Relaxed structures: Fm-3m ZrO2(110) on P-4m2 AlGaAs2(100) [zincblende (110)]

4 cells of ZrO2(110) on 3 of AlGaAs2(100), with [1-10] along [011]; the film is strained by −3.3% and −3.7% in the plane and +3.0% along its normal. The learned potential PET-MAD placed the film on the substrate, for up to three pairs of terminations. DFT then relaxed up to 6 Å on each side of the interface, with the rest of the substrate held and the rest of the film rigid, and the same atoms of each slab alone.

The strained slab of Fm-3m ZrO2(110) alone (88 O and 44 Zr atoms), relaxed in r2SCAN+rVV10:
132
Lattice="3.9959 5.6719 0 -7.9918 5.6719 0 0 0 33.6" pbc="T T F"
O 1.731 3.088 7.146
O -2.265 5.924 7.144
O -2.566 1.887 7.651
O -6.561 4.723 7.651
O -0.517 0.431 7.809
O -4.512 3.267 7.808
Zr -2.526 4.071 7.95
O -0.432 4.63 8.045
Zr -0.608 6.794 7.952
Zr -6.522 6.906 7.951
O -4.428 7.467 8.044
Zr -4.604 9.63 7.953
Zr -1.579 1.188 9.336
Zr -5.575 4.024 9.335
O 0.48 2.09 9.556
O 2.257 4.613 9.557
O -3.516 4.926 9.555
O -1.739 7.449 9.556
O -1.764 3.252 9.792
O -5.76 6.087 9.792
O 0.415 6.342 9.794
O -3.58 9.178 9.793
Zr 0.214 4.168 9.879
Zr -3.782 7.004 9.878
O -0.855 0.671 11.398
O -4.851 3.507 11.398
O -0.804 4.892 11.546
O -4.8 7.728 11.546
Zr -2.791 4.107 11.606
Zr -6.787 6.943 11.605
Zr -0.731 7.031 11.604
Zr -4.727 9.867 11.604
O 1.184 3.478 11.663
O -2.812 6.314 11.663
O -2.843 2.086 11.798
O -6.839 4.922 11.798
Zr -1.761 1.317 13.451
O 0.256 2.015 13.452
O -1.781 3.455 13.451
Zr -5.757 4.152 13.451
Zr 0.237 4.153 13.451
O -3.74 4.851 13.452
O 2.254 4.851 13.452
O -5.777 6.29 13.451
O 0.217 6.291 13.451
Zr -3.759 6.989 13.451
O -1.742 7.687 13.452
O -3.779 9.127 13.451
O -0.782 0.619 15.302
O -2.741 2.015 15.302
O -4.778 3.455 15.302
O 1.216 3.455 15.302
Zr -2.76 4.152 15.302
O -6.737 4.851 15.302
O -0.743 4.851 15.302
O -2.78 6.29 15.302
Zr -6.756 6.989 15.302
Zr -0.762 6.989 15.302
O -4.739 7.687 15.302
Zr -4.758 9.824 15.302
Zr -1.761 1.317 17.153
O 0.256 2.015 17.153
O -1.781 3.455 17.153
Zr -5.757 4.152 17.153
Zr 0.237 4.153 17.153
O -3.74 4.851 17.153
O 2.254 4.851 17.153
O -5.777 6.29 17.153
O 0.217 6.291 17.153
Zr -3.759 6.989 17.153
O -1.742 7.687 17.153
O -3.779 9.127 17.153
O -0.782 0.619 19.004
O -2.741 2.015 19.004
O -4.778 3.455 19.004
O 1.216 3.455 19.004
Zr -2.76 4.152 19.003
O -6.737 4.851 19.004
O -0.743 4.851 19.004
O -2.78 6.29 19.004
Zr -6.756 6.989 19.003
Zr -0.762 6.989 19.003
O -4.739 7.687 19.004
Zr -4.758 9.824 19.003
Zr -1.761 1.317 20.854
O 0.256 2.015 20.855
O -1.781 3.455 20.854
Zr -5.757 4.152 20.854
Zr 0.237 4.153 20.854
O -3.74 4.851 20.855
O 2.254 4.851 20.855
O -5.777 6.29 20.854
O 0.217 6.291 20.854
Zr -3.759 6.989 20.854
O -1.742 7.687 20.855
O -3.779 9.127 20.854
Zr -2.759 4.151 22.631
Zr -6.755 6.987 22.631
Zr -0.761 6.987 22.631
Zr -4.757 9.823 22.631
O -0.772 0.613 22.696
O -2.735 2.011 22.697
O -4.768 3.449 22.696
O 1.226 3.449 22.696
O -6.731 4.847 22.697
O -0.737 4.847 22.697
O -2.77 6.285 22.696
O -4.733 7.683 22.697
O 0.244 2.024 24.54
O -1.783 3.458 24.535
O -3.752 4.86 24.54
O 2.242 4.86 24.54
O -5.779 6.294 24.535
O 0.215 6.294 24.535
O -1.754 7.696 24.54
O -3.781 9.13 24.535
Zr -1.765 1.319 24.705
Zr -5.761 4.155 24.705
Zr 0.233 4.155 24.705
Zr -3.763 6.991 24.705
Zr -2.764 4.154 26.179
Zr -6.76 6.99 26.179
Zr -0.766 6.99 26.179
Zr -4.762 9.826 26.179
O -0.751 0.597 26.444
O -2.767 2.032 26.437
O -4.747 3.433 26.444
O 1.246 3.433 26.444
O -6.763 4.868 26.437
O -0.769 4.868 26.437
O -2.749 6.269 26.444
O -4.765 7.704 26.437

The interface (18 Al, 36 As, 18 Ga, 88 O and 44 Zr atoms), relaxed in r2SCAN+rVV10:
204
Lattice="3.9959 5.6719 0 -7.9918 5.6719 0 0 0 57.6" pbc="T T F"
As -0.009 1.241 6.992
As -4.005 6.913 6.992
As -0.009 6.913 6.992
Al -2.007 2.427 7.649
Al -6.002 8.099 7.649
Al -2.006 8.099 7.649
Ga 0 0.022 9.139
Ga -3.996 5.694 9.139
Ga 0 5.694 9.139
As -5.995 4.26 9.231
As -1.999 4.26 9.231
As 1.997 4.26 9.231
As -0.003 1.405 11.206
Al -2 2.828 11.231
As -3.999 7.076 11.206
As -0.003 7.076 11.206
Al -5.996 8.499 11.231
Al -2 8.499 11.231
Ga 0 0 13.217
As -1.998 4.251 13.217
As 1.998 4.251 13.217
Ga -3.996 5.672 13.217
Ga 0 5.672 13.217
As -1.998 9.923 13.217
As 0 1.421 15.215
Al -1.998 2.836 15.215
Al 1.998 2.836 15.215
As -3.996 7.093 15.215
As 0 7.093 15.215
Al -1.998 8.508 15.215
Ga 0 0 17.213
As -1.998 4.251 17.213
As 1.998 4.251 17.213
Ga -3.996 5.672 17.213
Ga 0 5.672 17.213
As -1.998 9.923 17.213
As 0 1.421 19.21
Al -1.998 2.836 19.21
Al 1.998 2.836 19.21
As -3.996 7.093 19.21
As 0 7.093 19.21
Al -1.998 8.508 19.21
Ga 0 0 21.208
As -1.998 4.251 21.208
As 1.998 4.251 21.208
Ga -3.996 5.672 21.208
Ga 0 5.672 21.208
As -1.998 9.923 21.208
As 0 1.421 23.206
Al -1.998 2.836 23.206
Al 1.998 2.836 23.206
As -3.996 7.093 23.206
As 0 7.093 23.206
Al -1.998 8.508 23.206
As -5.959 4.246 25.23
As 2.004 4.239 25.222
As -2.012 4.256 25.199
Ga -3.986 5.707 25.215
Ga 0 5.664 25.183
Ga -3.975 11.318 25.168
As 0.006 1.484 27.115
Al -2.001 2.857 27.208
As -3.938 7.134 27.204
As -0.006 7.098 27.204
Al -5.953 8.522 27.262
Al -1.98 8.569 27.296
Ga 0.013 5.22 28.721
Ga -4.025 11.047 28.71
Ga -3.851 5.663 29.149
As -1.998 4.032 29.343
As -5.934 4.334 29.285
As 2.037 4.094 29.401
O -3.813 6.642 30.7
O -0.025 7.273 31.936
O -4.034 10.158 31.914
O -0.04 3.049 32.019
Zr -4.009 8.04 32.048
Zr -6.145 5.093 32.122
Zr -2.032 2.385 32.243
O 1.956 5.911 32.15
O -5.911 7.14 32.21
O -2.046 8.716 32.155
O -2.114 4.545 32.256
Zr -0.049 5.161 32.275
O -4.874 4.643 33.709
O -3.156 7.101 33.741
Zr -1.032 8.002 33.702
Zr 1.039 2.276 33.819
Zr 2.946 5.172 33.76
O -0.983 1.688 33.936
O 0.918 4.394 33.937
O -4.934 8.778 33.942
O -3.045 2.91 34.004
O -7.056 5.729 33.963
O -0.9 5.946 34.022
Zr -2.878 5.072 34.087
O -1.878 8.617 35.585
O 2.143 5.755 35.733
O -5.913 7.206 35.704
O 0.133 2.932 35.849
O -1.898 4.367 35.783
Zr -5.962 5.109 35.793
Zr -3.956 7.966 35.761
Zr -1.925 2.221 35.851
Zr 0.11 5.114 35.864
O -3.883 5.772 35.863
O 0.112 7.198 35.948
O -3.892 10.026 35.927
O -0.948 1.562 37.657
Zr 1.07 2.26 37.657
O -2.907 2.958 37.658
O -4.944 4.398 37.657
O 1.05 4.398 37.657
Zr -2.926 5.096 37.657
Zr 3.068 5.096 37.657
O -6.903 5.794 37.658
O -0.909 5.794 37.658
O -2.946 7.234 37.657
Zr -0.928 7.932 37.657
O -4.905 8.63 37.658
Zr -1.927 2.26 39.508
O 0.09 2.958 39.508
O -1.947 4.398 39.508
Zr -5.923 5.096 39.508
Zr 0.071 5.096 39.508
O -3.906 5.794 39.508
O 2.088 5.794 39.508
O -5.943 7.234 39.508
O 0.051 7.234 39.508
Zr -3.925 7.932 39.508
O -1.908 8.63 39.508
O -3.945 10.07 39.508
O -0.948 1.562 41.359
Zr 1.07 2.26 41.359
O -2.907 2.958 41.359
O -4.944 4.398 41.359
O 1.05 4.398 41.359
Zr -2.926 5.096 41.359
Zr 3.068 5.096 41.359
O -6.903 5.794 41.359
O -0.909 5.794 41.359
O -2.946 7.234 41.359
Zr -0.928 7.932 41.359
O -4.905 8.63 41.359
Zr -1.927 2.26 43.209
O 0.09 2.958 43.21
O -1.947 4.398 43.21
Zr -5.923 5.096 43.209
Zr 0.071 5.096 43.209
O -3.906 5.794 43.21
O 2.088 5.794 43.21
O -5.943 7.234 43.21
O 0.051 7.234 43.21
Zr -3.925 7.932 43.209
O -1.908 8.63 43.21
O -3.945 10.07 43.21
O -0.948 1.562 45.06
Zr 1.07 2.26 45.06
O -2.907 2.958 45.061
O -4.944 4.398 45.06
O 1.05 4.398 45.06
Zr -2.926 5.096 45.06
Zr 3.068 5.096 45.06
O -6.903 5.794 45.061
O -0.909 5.794 45.061
O -2.946 7.234 45.06
Zr -0.928 7.932 45.06
O -4.905 8.63 45.061
Zr -1.926 2.258 46.837
Zr -5.922 5.094 46.837
Zr 0.072 5.094 46.837
Zr -3.924 7.93 46.837
O 0.096 2.954 46.903
O -1.937 4.392 46.902
O -3.9 5.79 46.903
O 2.094 5.79 46.903
O -5.933 7.228 46.902
O 0.061 7.228 46.902
O -1.902 8.626 46.903
O -3.935 10.064 46.902
O -0.95 1.565 48.741
O -2.919 2.967 48.746
O -4.946 4.401 48.741
O 1.048 4.401 48.741
O -6.915 5.803 48.746
O -0.921 5.803 48.746
O -2.948 7.237 48.741
O -4.917 8.639 48.746
Zr 1.066 2.263 48.911
Zr -2.93 5.099 48.911
Zr 3.064 5.099 48.911
Zr -0.932 7.935 48.911
Zr -1.931 2.261 50.385
Zr -5.927 5.097 50.385
Zr 0.067 5.097 50.385
Zr -3.929 7.933 50.385
O 0.064 2.975 50.643
O -3.932 5.811 50.643
O 2.061 5.811 50.643
O -1.935 8.647 50.643
O -1.916 4.376 50.65
O -5.912 7.212 50.65
O 0.081 7.212 50.65
O -3.914 10.048 50.65
